Relaxed structures from a DFT study of one triplet O2 molecule in organosilicate glass (SiCOH) with one methyl group to each Si (modelled as Si22C22O33H66)

They can include metastable forms, forms that only their symmetry keeps from distorting, and reference structures, such as a clean host or a free molecule. Many lattices were held, and may come from another functional. Learned potentials proposed many of the starting structures, and made any amorphous part.

A cell of the film with one added O2 (22 C, 66 H, 35 O and 22 Si atoms, net moment 2 μB), relaxed in r2SCAN+rVV10:
145
Lattice="11.0894 -0.0019 -0.0105 -0.0254 12.0279 0.3979 -0.02 0.3939 12.4046" pbc="T T T"
C 5.845 2.062 0.127
H 0.97 1.745 0.294
O 1.316 7.087 0.318
C 0.799 2.819 0.411
O 5.565 4.857 0.579
H 10.851 2.951 0.717
O 6.166 7.372 0.98
H 6.214 1.869 1.139
O 3.506 3.315 1.147
Si 6.359 8.999 1.119
O 3.685 6.594 1.246
Si 5.23 6.157 1.506
H 3.978 9.494 1.463
Si 2.111 6.578 1.65
Si 1.972 3.486 1.658
H 9.318 4.199 1.831
H 8.884 2.481 1.879
H 10.062 7.129 1.897
O 1.663 5.053 1.994
O 7.744 9.255 1.958
C 4.898 9.709 2.019
H 4.984 10.796 2.122
H 7.659 3.712 2.206
H 8.53 6.301 2.201
H 0.803 10.955 2.216
H 10.521 12.062 2.155
C 8.713 3.454 2.356
C 9.289 6.948 2.648
H 0.892 0.451 2.728
H 2.001 8.721 2.844
C 0.215 11.658 2.817
H 7.463 12.061 2.899
H 4.792 9.285 3.025
O 1.843 2.676 3.062
C 1.801 7.674 3.093
Si 8.54 8.536 3.181
C 5.461 5.77 3.293
H 6.109 0.614 3.459
H 9.744 6.408 3.482
H 0.776 7.612 3.465
H 4.813 4.929 3.566
H 6.488 5.505 3.562
O 9.714 9.518 3.687
H 5.177 6.628 3.913
H 2.473 7.404 3.916
C 6.975 12.007 3.879
H 6.646 10.973 4.019
Si 9.129 3.369 4.151
Si 10.541 10.795 4.242
O 10.733 3.305 4.373
O 7.457 8.298 4.382
Si 1.201 2.909 4.546
Si 8.147 0.487 4.83
H 4.274 1.38 4.838
O 8.405 2.083 4.808
O 8.563 4.682 4.923
H 2.11 5.171 4.883
H 3.748 11.73 5.012
O 9.552 11.767 5.082
O 1.31 1.493 5.337
O 0.589 10.248 5.275
C 3.956 0.476 5.37
C 2.143 4.225 5.434
H 3.194 3.933 5.533
O 5.718 3.368 5.606
H 10.36 7.388 5.561
H 0.118 5.842 5.704
Si 7.335 8.14 5.995
C 10.439 6.469 6.151
H 4.893 7.991 6.156
H 5.442 9.681 6.222
Si 2.414 0.802 6.321
Si 8.842 5.549 6.269
H 1.757 4.391 6.445
O 7.594 6.591 6.432
H 1.795 7.89 6.353
H 4.765 12.181 6.399
C 5.663 8.66 6.552
O 8.501 9.074 6.641
O 7.448 12.151 6.661
O 6.146 3.394 6.752
Si 0.938 10.135 6.861
C 1.955 8.624 7.148
H 10.787 6.743 7.152
H 3.02 8.871 7.174
O 1.765 11.456 7.322
O 8.861 4.533 7.537
O 2.722 1.803 7.572
H 5.594 8.636 7.646
O 10.663 10.097 7.733
H 3.234 6.14 7.909
H 4.618 5.045 8.046
Si 9.183 9.541 8.028
O 8.983 1.214 8.135
H 1.685 8.157 8.098
Si 7.762 12.18 8.255
H 5.8 1.494 8.393
C 3.963 5.718 8.609
O 8.279 10.697 8.711
C 6.246 0.57 8.774
O 0.384 1.815 8.762
Si 1.964 2.096 8.989
H 4.578 6.538 8.992
O 9.231 8.286 9.035
H 5.477 11.801 9.068
Si 8.908 4.616 9.164
Si 9.961 1.732 9.327
O 2.151 3.666 9.364
H 6.835 5.888 9.451
H 6.532 4.153 9.573
O 9.948 5.802 9.567
H 3.283 8.692 9.712
H 6.442 0.702 9.843
O 9.478 3.222 9.762
C 7.234 4.947 9.846
Si 3.095 4.838 9.973
Si 9.949 7.326 10.127
C 2.683 0.986 10.275
H 3.765 1.141 10.34
O 0.415 7.796 10.269
H 2.484 11.971 10.386
C 9.873 0.598 10.78
O 2.166 5.872 10.821
C 3.087 8.598 10.784
H 7.247 5.021 10.938
H 10.175 11.618 10.902
O 4.145 4.143 11.005
Si 1.726 7.408 11.145
H 8.85 0.52 11.165
H 2.83 9.593 11.165
H 2.255 1.148 11.268
H 4.008 8.275 11.279
H 7.345 9.76 11.269
H 5.61 10.121 11.278
H 10.507 0.953 11.598
H 7.989 7.27 11.609
C 9.067 7.412 11.727
H 0.894 3.696 11.84
H 6.691 2.607 11.878
C 6.532 10.184 11.866
H 6.752 11.248 12.014
H 5.289 1.563 12.193
H 9.228 8.367 12.236
H 9.434 6.619 12.385
Si 4.716 3.925 12.509

A cell of the film with one added O2 (22 C, 66 H, 35 O and 22 Si atoms, net moment 2 μB), relaxed in r2SCAN+rVV10:
145
Lattice="11.0894 -0.0019 -0.0105 -0.0254 12.0279 0.3979 -0.02 0.3939 12.4046" pbc="T T T"
C 5.877 2.07 0.152
Si 4.757 3.53 0.151
H 1.136 1.708 0.302
O 1.315 7.031 0.338
C 0.873 2.755 0.486
O 10.72 9.622 0.478
O 5.594 4.862 0.594
H 10.93 2.775 0.83
O 6.161 7.385 0.978
Si 6.364 9.014 1.058
H 6.282 1.892 1.153
O 3.561 3.317 1.234
O 3.694 6.571 1.267
H 3.982 9.542 1.354
Si 5.248 6.162 1.52
Si 2.021 3.466 1.733
Si 2.121 6.553 1.672
H 8.937 2.523 1.801
H 9.451 4.221 1.779
H 10.065 7.178 1.849
O 7.74 9.289 1.905
C 4.897 9.763 1.917
O 1.68 5.032 2.043
H 4.992 10.852 1.994
H 7.761 3.807 2.097
H 10.751 12.042 2.115
H 8.542 6.347 2.19
C 8.797 3.5 2.279
H 1.089 11.041 2.41
C 9.303 7.006 2.615
H 2.022 8.721 2.81
H 0.94 0.549 2.867
H 4.774 9.366 2.932
C 0.368 11.708 2.894
H 7.445 12.051 2.855
C 1.809 7.683 3.089
Si 8.556 8.602 3.132
O 1.901 2.683 3.152
C 5.506 5.789 3.305
H 6.095 0.596 3.424
H 9.773 6.481 3.449
H 0.78 7.644 3.452
H 4.888 4.93 3.595
H 6.543 5.556 3.562
O 9.735 9.6 3.595
C 6.969 12.001 3.841
H 5.205 6.643 3.924
H 2.472 7.431 3.925
H 6.656 10.964 3.994
Si 9.142 3.395 4.087
Si 10.57 10.832 4.234
O 10.736 3.3 4.379
O 7.495 8.392 4.359
Si 1.202 2.919 4.609
O 8.371 2.121 4.711
Si 8.146 0.52 4.771
O 8.565 4.719 4.831
H 4.349 1.525 5.036
H 2.108 5.182 4.976
O 9.562 11.82 5.032
H 3.775 11.944 4.952
O 0.543 10.219 5.308
C 3.978 0.566 5.418
O 1.297 1.507 5.412
C 2.112 4.236 5.527
H 10.348 7.422 5.534
H 0.102 5.872 5.639
H 3.157 3.938 5.669
Si 7.354 8.192 5.965
C 10.424 6.487 6.1
H 4.907 8.08 6.092
Si 8.822 5.573 6.19
H 5.483 9.756 6.228
Si 2.418 0.803 6.367
O 7.584 6.626 6.354
H 1.763 7.873 6.363
H 4.751 12.154 6.421
H 1.687 4.404 6.522
C 5.684 8.72 6.522
O 7.468 12.2 6.614
O 8.527 9.084 6.659
Si 0.923 10.122 6.885
H 10.768 6.735 7.109
C 1.909 8.589 7.175
H 2.976 8.824 7.234
O 1.805 11.419 7.308
O 8.808 4.537 7.442
H 5.603 8.657 7.614
O 2.701 1.754 7.66
O 10.658 10.14 7.777
H 3.154 5.984 7.907
O 8.996 1.254 8.113
H 4.514 4.861 8.052
H 1.611 8.106 8.11
Si 9.169 9.593 8.053
Si 7.758 12.244 8.21
H 5.829 1.619 8.28
C 3.888 5.568 8.607
C 6.238 0.69 8.693
O 8.239 10.757 8.684
O 0.397 1.609 8.919
H 4.529 6.387 8.948
H 5.444 11.944 8.989
Si 1.966 1.969 9.101
Si 8.915 4.633 9.065
O 9.196 8.386 9.116
Si 9.936 1.737 9.351
H 6.786 5.795 9.444
O 9.909 5.871 9.418
O 2.096 3.538 9.504
H 6.577 4.044 9.514
O 9.6 3.293 9.655
H 3.274 8.566 9.691
H 6.414 0.84 9.763
C 7.243 4.865 9.799
Si 3.038 4.752 10.023
Si 9.907 7.332 10.121
C 2.763 0.859 10.339
O 0.372 7.783 10.319
H 3.828 1.094 10.432
H 2.65 11.849 10.394
O 2.094 5.813 10.818
C 3.086 8.501 10.767
C 9.595 0.739 10.864
H 7.278 4.905 10.892
H 9.601 11.695 11.043
O 4.12 4.134 11.07
H 2.867 9.511 11.13
Si 1.695 7.355 11.158
H 7.357 9.64 11.199
H 5.638 10.063 11.188
H 2.308 0.928 11.331
H 8.604 0.968 11.27
H 4.002 8.157 11.258
H 10.329 0.951 11.648
H 7.928 7.08 11.55
C 8.994 7.266 11.706
C 6.562 10.124 11.774
H 6.699 2.62 11.873
H 0.893 3.689 11.939
H 6.825 11.185 11.864
H 5.323 1.56 12.244
H 9.387 6.455 12.328
H 9.087 8.195 12.273
O 0.637 10.402 12.347

A cell of the film with one added O2 (22 C, 66 H, 35 O and 22 Si atoms, net moment 2 μB), relaxed in r2SCAN+rVV10:
145
Lattice="11.0894 -0.0019 -0.0105 -0.0254 12.0279 0.3979 -0.02 0.3939 12.4046" pbc="T T T"
Si 4.65 3.497 0.122
H 0.761 1.937 0.166
C 5.716 2 0.228
C 0.672 3.026 0.243
H 10.718 3.249 0.464
O 5.515 4.797 0.597
O 6.236 7.283 0.962
O 3.362 3.373 1.109
Si 6.444 8.911 1.074
O 2.99 0.333 1.254
H 6.006 1.797 1.263
O 3.721 6.626 1.255
H 4.068 9.533 1.313
Si 5.245 6.119 1.51
Si 1.815 3.614 1.556
Si 2.133 6.687 1.587
O 1.589 5.19 1.916
C 4.975 9.666 1.913
H 9.038 2.453 1.968
H 9.411 4.186 1.972
H 10.082 7.06 1.99
O 7.791 9.179 1.968
H 5.137 10.739 2.05
H 10.225 11.935 2.11
H 7.746 3.638 2.215
H 0.649 11.034 2.164
H 8.543 6.242 2.264
O 3.392 0.448 2.405
C 8.795 3.413 2.44
H 0.558 0.572 2.598
C 9.296 6.884 2.728
H 2.075 8.842 2.763
C -0.008 11.681 2.756
O 1.561 2.777 2.924
H 4.797 9.228 2.903
H 7.409 11.996 2.943
C 1.815 7.808 3.01
Si 8.543 8.481 3.229
C 5.478 5.737 3.297
H 0.774 7.798 3.343
H 6.025 0.5 3.483
H 4.834 4.893 3.573
H 6.506 5.473 3.562
H 9.735 6.343 3.569
O 9.703 9.464 3.761
H 5.194 6.593 3.918
H 2.44 7.514 3.861
C 6.91 11.924 3.917
H 6.615 10.879 4.051
Si 10.474 10.806 4.245
Si 9.081 3.313 4.259
O 7.432 8.273 4.41
Si 1.16 2.907 4.499
O 10.664 3.205 4.601
O 8.273 2.043 4.845
H 2.04 5.191 4.781
Si 8.062 0.44 4.87
O 8.499 4.632 5.008
H 4.533 1.303 5.121
O 9.483 11.752 5.112
O 1.469 1.467 5.186
O 0.586 10.339 5.242
H 3.952 11.685 5.183
H 3.216 3.973 5.303
C 2.152 4.237 5.309
C 4.082 0.411 5.572
H 10.344 7.286 5.6
H 0.061 5.728 5.836
Si 7.298 8.129 6.025
H 4.86 8.003 6.139
C 10.389 6.394 6.236
H 5.421 9.69 6.223
Si 2.45 0.813 6.311
Si 8.767 5.515 6.346
H 1.702 7.915 6.319
H 1.861 4.376 6.355
O 7.538 6.582 6.469
C 5.625 8.666 6.555
O 8.464 9.051 6.683
H 4.763 12.061 6.714
O 7.396 12.086 6.71
Si 0.918 10.181 6.828
H 3.011 8.909 6.983
C 1.947 8.674 7.069
H 10.724 6.708 7.229
O 1.719 11.509 7.322
O 2.664 1.873 7.532
O 8.726 4.53 7.636
H 5.533 8.638 7.647
O 10.646 10.091 7.702
H 3.344 6.124 7.883
H 4.651 4.938 8.001
Si 9.18 9.528 8.049
O 8.943 1.216 8.143
H 1.764 8.241 8.056
Si 7.741 12.154 8.296
H 5.799 1.48 8.414
C 4.055 5.656 8.574
O 0.322 1.925 8.703
C 6.239 0.566 8.829
O 8.291 10.684 8.755
Si 1.906 2.161 8.946
H 4.731 6.434 8.941
O 9.261 8.279 9.066
H 5.459 11.802 9.166
Si 9.929 1.752 9.32
O 2.131 3.723 9.337
Si 8.871 4.632 9.256
O 9.979 5.784 9.588
H 3.444 8.626 9.583
H 6.908 6.024 9.723
O 9.402 3.207 9.822
H 6.495 4.306 9.768
H 6.449 0.744 9.888
Si 3.142 4.836 9.947
C 7.262 5.037 10.043
Si 10.035 7.319 10.123
C 2.572 1.024 10.235
O 0.509 7.785 10.16
H 3.656 1.149 10.335
H 2.349 12.016 10.336
C 3.192 8.63 10.648
C 9.931 0.569 10.737
O 2.278 5.919 10.803
H 10.257 11.61 10.812
H 2.927 9.655 10.928
O 4.144 4.082 10.987
H 8.922 0.441 11.146
H 7.335 5.048 11.135
Si 1.826 7.463 11.055
H 2.119 1.194 11.215
H 4.085 8.344 11.213
H 5.802 9.964 11.18
H 7.539 9.637 11.271
H 10.575 0.912 11.551
H 0.876 3.856 11.67
H 8.198 7.256 11.766
C 9.279 7.42 11.787
C 6.689 10.059 11.815
H 6.882 11.131 11.944
H 6.613 2.543 12.049
H 5.183 1.508 12.244
H 9.47 8.383 12.271
H 9.72 6.64 12.416
O 1.397 7.616 12.626

A cell of the film with one added O2 (22 C, 66 H, 35 O and 22 Si atoms, net moment 2 μB), relaxed in r2SCAN+rVV10:
145
Lattice="11.0894 -0.0019 -0.0105 -0.0254 12.0279 0.3979 -0.02 0.3939 12.4046" pbc="T T T"
C 5.861 2.075 0.076
H 0.998 1.724 0.299
O 1.311 7.075 0.297
C 0.817 2.797 0.419
O 5.567 4.872 0.523
H 10.873 2.917 0.745
O 6.164 7.386 0.946
H 6.237 1.88 1.085
O 3.529 3.317 1.126
Si 6.357 9.012 1.098
O 3.688 6.599 1.217
Si 5.235 6.163 1.465
H 3.975 9.495 1.453
Si 1.999 3.479 1.649
Si 2.115 6.573 1.626
H 8.855 2.469 1.839
H 9.278 4.189 1.784
H 10.067 7.135 1.855
O 7.744 9.259 1.935
O 1.679 5.046 1.975
C 4.896 9.713 2.006
H 4.977 10.8 2.112
H 10.514 12.069 2.141
H 7.63 3.693 2.19
H 8.534 6.305 2.15
H 0.794 10.959 2.189
C 8.688 3.44 2.32
C 9.293 6.947 2.604
H 0.889 0.448 2.712
H 1.985 8.718 2.818
C 0.209 11.658 2.797
H 7.464 12.071 2.872
H 4.795 9.286 3.011
O 1.892 2.678 3.06
C 1.803 7.668 3.069
C 5.479 5.758 3.245
Si 8.542 8.53 3.15
H 6.112 0.62 3.438
H 9.746 6.4 3.433
H 4.845 4.902 3.511
H 6.511 5.505 3.507
H 0.782 7.592 3.451
O 9.716 9.508 3.664
H 5.183 6.602 3.878
H 2.487 7.409 3.886
C 6.977 12.012 3.853
H 6.647 10.977 3.987
Si 9.133 3.36 4.108
Si 10.541 10.786 4.22
O 10.741 3.295 4.301
O 7.459 8.279 4.349
Si 1.206 2.906 4.525
Si 8.15 0.483 4.806
H 4.24 1.351 4.782
O 8.423 2.076 4.782
O 8.579 4.676 4.882
H 2.102 5.169 4.892
H 3.731 11.692 5.012
O 9.549 11.75 5.066
O 0.594 10.24 5.247
C 3.94 0.461 5.344
O 1.298 1.489 5.318
C 2.117 4.222 5.442
H 10.348 7.407 5.519
O 5.691 3.325 5.567
H 3.165 3.929 5.572
H 0.125 5.871 5.641
Si 7.329 8.122 5.961
C 10.443 6.483 6.1
H 4.886 7.957 6.107
Si 8.858 5.545 6.227
H 5.426 9.65 6.185
Si 2.402 0.794 6.3
H 1.798 7.884 6.331
H 1.701 4.386 6.442
O 7.601 6.576 6.4
H 4.759 12.194 6.372
C 5.651 8.629 6.511
O 8.482 9.068 6.611
O 7.442 12.153 6.635
O 6.18 3.382 6.688
Si 0.933 10.126 6.835
H 10.795 6.753 7.101
C 1.952 8.618 7.127
H 3.016 8.867 7.16
O 1.753 11.449 7.303
O 8.899 4.529 7.494
O 2.709 1.794 7.552
H 5.576 8.599 7.604
O 10.652 10.086 7.696
H 3.206 6.125 7.875
H 4.577 5.014 8.001
Si 9.171 9.535 7.995
O 8.963 1.212 8.124
H 1.677 8.149 8.076
Si 7.749 12.174 8.23
H 5.781 1.48 8.364
C 3.938 5.697 8.569
C 6.226 0.554 8.743
O 0.37 1.796 8.744
O 8.27 10.691 8.681
H 4.565 6.511 8.943
Si 1.949 2.082 8.969
O 9.224 8.28 9.001
H 5.458 11.784 9.03
Si 8.915 4.618 9.121
Si 9.946 1.73 9.31
O 2.127 3.653 9.347
H 6.845 5.9 9.356
H 6.528 4.167 9.489
O 9.951 5.803 9.54
O 9.474 3.226 9.734
H 3.27 8.688 9.686
H 6.417 0.681 9.813
C 7.228 4.961 9.769
Si 3.075 4.828 9.943
Si 9.942 7.326 10.099
C 2.674 0.974 10.252
H 3.756 1.131 10.316
O 0.405 7.802 10.251
H 2.477 11.958 10.363
C 9.848 0.61 10.773
O 2.149 5.868 10.788
C 3.081 8.589 10.759
H 7.22 5.045 10.861
H 10.13 11.622 10.9
O 4.13 4.139 10.973
Si 1.717 7.403 11.121
H 2.833 9.583 11.149
H 8.827 0.554 11.166
H 2.248 1.133 11.246
H 4.005 8.258 11.245
H 7.337 9.795 11.25
H 5.601 10.148 11.265
H 10.496 0.96 11.582
H 7.97 7.281 11.563
C 9.047 7.414 11.692
H 6.702 2.625 11.822
H 0.889 3.675 11.846
C 6.523 10.21 11.851
H 6.739 11.274 12.008
H 5.306 1.574 12.144
H 9.211 8.367 12.204
H 9.402 6.617 12.351
Si 4.723 3.931 12.469

A cell of the film with one added O2 (22 C, 66 H, 35 O and 22 Si atoms, net moment 2 μB), relaxed in r2SCAN+rVV10:
145
Lattice="11.0894 -0.0019 -0.0105 -0.0254 12.0279 0.3979 -0.02 0.3939 12.4046" pbc="T T T"
C 5.864 2.121 0.085
H 1.026 1.743 0.31
C 0.829 2.811 0.445
O 1.279 7.099 0.356
O 5.56 4.917 0.535
H 10.885 2.911 0.777
O 6.138 7.429 0.981
H 6.257 1.933 1.088
Si 6.328 9.055 1.13
O 3.538 3.35 1.163
O 3.667 6.62 1.252
Si 5.219 6.195 1.491
H 3.951 9.52 1.526
Si 2.004 3.498 1.679
Si 2.097 6.59 1.673
H 10.575 0.09 1.753
H 8.881 2.521 1.831
H 9.346 4.231 1.785
H 10.052 7.192 1.836
O 7.73 9.307 1.94
O 1.668 5.06 2.015
C 4.879 9.748 2.063
H 7.679 3.773 2.161
H 8.532 6.351 2.172
H 4.951 10.836 2.165
H 0.815 10.991 2.209
C 8.729 3.496 2.309
H 7.489 0.077 2.48
C 9.295 7.005 2.603
H 0.923 0.48 2.731
C 0.235 11.698 2.813
H 1.99 8.728 2.877
O 1.9 2.69 3.086
C 1.795 7.68 3.123
H 4.799 9.321 3.07
Si 8.54 8.585 3.152
C 5.473 5.774 3.266
H 6.11 0.651 3.442
H 9.768 6.469 3.428
H 4.859 4.902 3.524
H 6.511 5.539 3.523
H 0.771 7.615 3.499
O 9.71 9.569 3.661
H 5.164 6.604 3.911
H 2.472 7.41 3.942
C 6.979 12.049 3.86
H 6.656 11.013 4.001
Si 9.145 3.408 4.104
Si 10.544 10.837 4.229
O 10.749 3.33 4.323
O 7.462 8.332 4.356
Si 1.212 2.936 4.548
Si 8.151 0.536 4.807
O 8.41 2.133 4.769
H 4.278 1.52 4.895
O 8.595 4.733 4.867
H 2.115 5.199 4.902
H 3.779 11.874 4.997
O 9.557 11.815 5.064
O 0.584 10.277 5.266
C 3.969 0.591 5.388
O 1.295 1.527 5.354
C 2.136 4.253 5.453
H 3.187 3.962 5.571
H 10.378 7.435 5.555
H 0.141 5.889 5.653
H 4.802 0.254 6.012
O 5.817 4.121 6.038
Si 7.352 8.177 5.97
C 10.465 6.501 6.122
Si 8.867 5.582 6.226
H 4.913 7.997 6.167
H 5.441 9.696 6.208
Si 2.41 0.85 6.335
O 7.627 6.63 6.404
H 1.792 7.918 6.351
O 6.069 3.034 6.544
H 1.733 4.418 6.457
C 5.681 8.681 6.544
O 8.516 9.121 6.604
O 7.452 12.202 6.638
Si 0.94 10.169 6.85
H 10.818 6.752 7.127
C 1.943 8.651 7.149
H 3.009 8.89 7.196
O 1.791 11.478 7.303
O 8.872 4.546 7.478
O 2.68 1.836 7.606
H 5.628 8.666 7.639
O 10.664 10.151 7.722
H 3.112 6.149 7.917
H 4.494 5.053 8.027
Si 9.183 9.586 8.001
H 1.652 8.184 8.095
O 8.934 1.255 8.156
Si 7.733 12.211 8.238
H 5.738 1.478 8.393
C 3.856 5.729 8.603
C 6.199 0.551 8.747
O 8.265 10.73 8.682
O 0.346 1.781 8.813
Si 1.921 2.095 9.028
H 4.481 6.549 8.969
O 9.225 8.33 9.003
H 5.445 11.771 9.013
Si 8.886 4.647 9.107
H 6.791 5.894 9.295
Si 9.912 1.761 9.352
O 2.076 3.666 9.418
H 6.506 4.157 9.438
O 9.908 5.844 9.522
O 9.465 3.274 9.741
C 7.184 4.967 9.727
H 3.215 8.712 9.733
H 6.386 0.651 9.82
Si 3.024 4.853 9.991
Si 9.897 7.356 10.11
C 2.673 0.983 10.292
O 0.357 7.819 10.313
H 3.751 1.163 10.358
H 2.5 11.969 10.382
C 9.766 0.671 10.833
H 7.15 5.061 10.817
O 2.102 5.886 10.849
C 3.032 8.611 10.806
O 4.106 4.177 11.002
H 10.014 11.667 10.987
H 8.741 0.661 11.221
Si 1.672 7.423 11.178
H 2.781 9.604 11.198
H 2.244 1.111 11.29
H 3.959 8.285 11.288
H 7.266 9.843 11.265
H 5.53 10.197 11.312
H 7.874 7.297 11.497
H 10.42 1.018 11.638
C 8.946 7.425 11.672
H 6.693 2.673 11.816
H 0.889 3.702 11.878
C 6.463 10.257 11.882
H 6.683 11.32 12.038
H 5.309 1.616 12.164
H 9.088 8.373 12.199
H 9.269 6.621 12.339
Si 4.718 3.971 12.491

A cell of the film with one added O2 (22 C, 66 H, 35 O and 22 Si atoms, net moment 2 μB), relaxed in r2SCAN+rVV10:
145
Lattice="11.0894 -0.0019 -0.0105 -0.0254 12.0279 0.3979 -0.02 0.3939 12.4046" pbc="T T T"
H 0.439 2.001 0.139
C 0.463 3.095 0.151
Si 4.443 3.485 0.169
H 10.523 3.44 0.265
H 5.183 1.161 0.358
O 5.096 4.957 0.415
C 5.622 2.138 0.587
O 5.991 7.339 0.939
H 3.859 9.628 0.854
Si 6.238 8.963 0.991
O 3.12 3.358 1.109
Si 1.569 3.67 1.501
C 4.694 9.834 1.534
Si 5.148 6.103 1.571
Si 2.06 6.735 1.607
H 4.855 10.918 1.557
H 5.873 2.148 1.652
O 1.371 5.268 1.775
O 3.647 6.615 1.909
H 8.269 6.503 2.056
O 7.431 9.256 2.07
H 10.483 12.017 2.103
H 9.541 2.52 2.208
H 7.977 3.337 2.232
H 9.478 4.287 2.219
H 0.749 10.89 2.199
H 0.373 8.346 2.398
H 9.907 6.941 2.539
H 4.396 9.522 2.539
C 9.001 3.385 2.612
H 0.838 0.391 2.702
C 1.328 7.959 2.761
C 0.158 11.604 2.782
O 1.237 2.883 2.882
H 6.814 4.892 2.926
C 8.867 6.922 2.869
H 2.006 8.812 2.872
H 7.42 12.017 2.927
C 5.876 5.414 3.113
Si 8.261 8.606 3.303
H 6.077 0.637 3.446
H 5.173 4.694 3.549
O 9.515 9.568 3.627
H 8.794 6.236 3.714
H 1.159 7.546 3.76
H 6.08 6.174 3.871
C 6.899 11.978 3.89
H 6.505 10.965 4.009
Si 10.434 10.774 4.2
Si 1.103 2.921 4.507
Si 9.087 3.288 4.453
O 4.114 8.13 4.544
O 7.263 8.563 4.606
H 1.932 5.218 4.784
Si 8.061 0.415 4.865
O 8.219 2.022 4.95
O 10.644 3.173 4.902
H 4.042 11.902 4.928
H 3.236 4.043 4.993
O 3.942 7.014 5.016
O 9.513 11.812 5.042
O 1.53 1.454 5.065
H 4.598 1.465 5.098
C 2.18 4.241 5.212
O 8.448 4.576 5.203
O 0.437 10.154 5.239
C 4.162 0.511 5.417
H 10.49 6.896 5.492
Si 2.514 0.784 6.176
Si 7.347 8.263 6.204
H 2.079 4.303 6.301
H 1.691 7.82 6.28
H 0.038 5.496 6.386
C 10.374 6.287 6.397
O 7.518 6.664 6.443
Si 8.692 5.536 6.49
H 4.849 12.069 6.497
H 5.444 9.764 6.687
O 7.44 11.953 6.695
O 8.685 9.007 6.765
Si 0.947 10.107 6.78
H 3.012 8.805 6.93
C 1.947 8.58 7.022
H 5.073 8.07 7.092
C 5.85 8.838 7.107
O 1.844 11.42 7.099
H 10.585 6.922 7.26
O 2.659 1.777 7.459
H 3.649 5.84 7.824
O 10.782 10.145 7.814
O 8.505 4.67 7.851
H 4.795 4.51 8.019
H 1.765 8.156 8.012
Si 9.325 9.545 8.149
O 8.841 1.248 8.154
H 6.107 9.028 8.157
Si 7.731 12.097 8.287
H 5.733 1.35 8.353
O 0.284 1.821 8.586
C 4.265 5.304 8.556
C 6.175 0.433 8.761
O 8.371 10.681 8.798
Si 1.867 2.045 8.857
H 5.014 6 8.945
H 5.42 11.654 9.036
O 9.417 8.336 9.217
Si 9.914 1.732 9.278
O 2.096 3.608 9.252
H 3.722 8.273 9.278
Si 8.884 4.662 9.432
O 10.018 5.803 9.706
H 6.331 0.584 9.834
O 9.495 3.209 9.809
Si 3.199 4.612 9.89
O 0.716 7.707 10.107
C 2.496 0.911 10.171
H 3.587 0.962 10.233
Si 10.223 7.333 10.213
H 6.601 4.267 10.254
H 6.999 5.987 10.324
C 3.489 8.415 10.336
H 2.185 11.906 10.338
C 7.402 4.979 10.476
H 3.279 9.478 10.497
C 9.928 0.55 10.698
O 2.423 5.786 10.707
H 10.073 11.555 10.744
Si 2.091 7.364 10.908
H 4.384 8.154 10.916
O 4.052 3.762 10.992
H 5.963 9.943 11.007
H 8.97 0.564 11.231
H 2.095 1.166 11.158
H 7.601 9.361 11.324
H 10.71 0.792 11.421
H 7.647 4.886 11.54
H 0.788 3.836 11.578
C 6.778 9.95 11.737
H 7.132 10.984 11.82
C 9.629 7.501 11.946
H 8.555 7.308 12.028
H 6.532 2.629 12.421
H 9.829 8.497 12.356
O 1.822 7.643 12.484
H 10.148 6.771 12.578
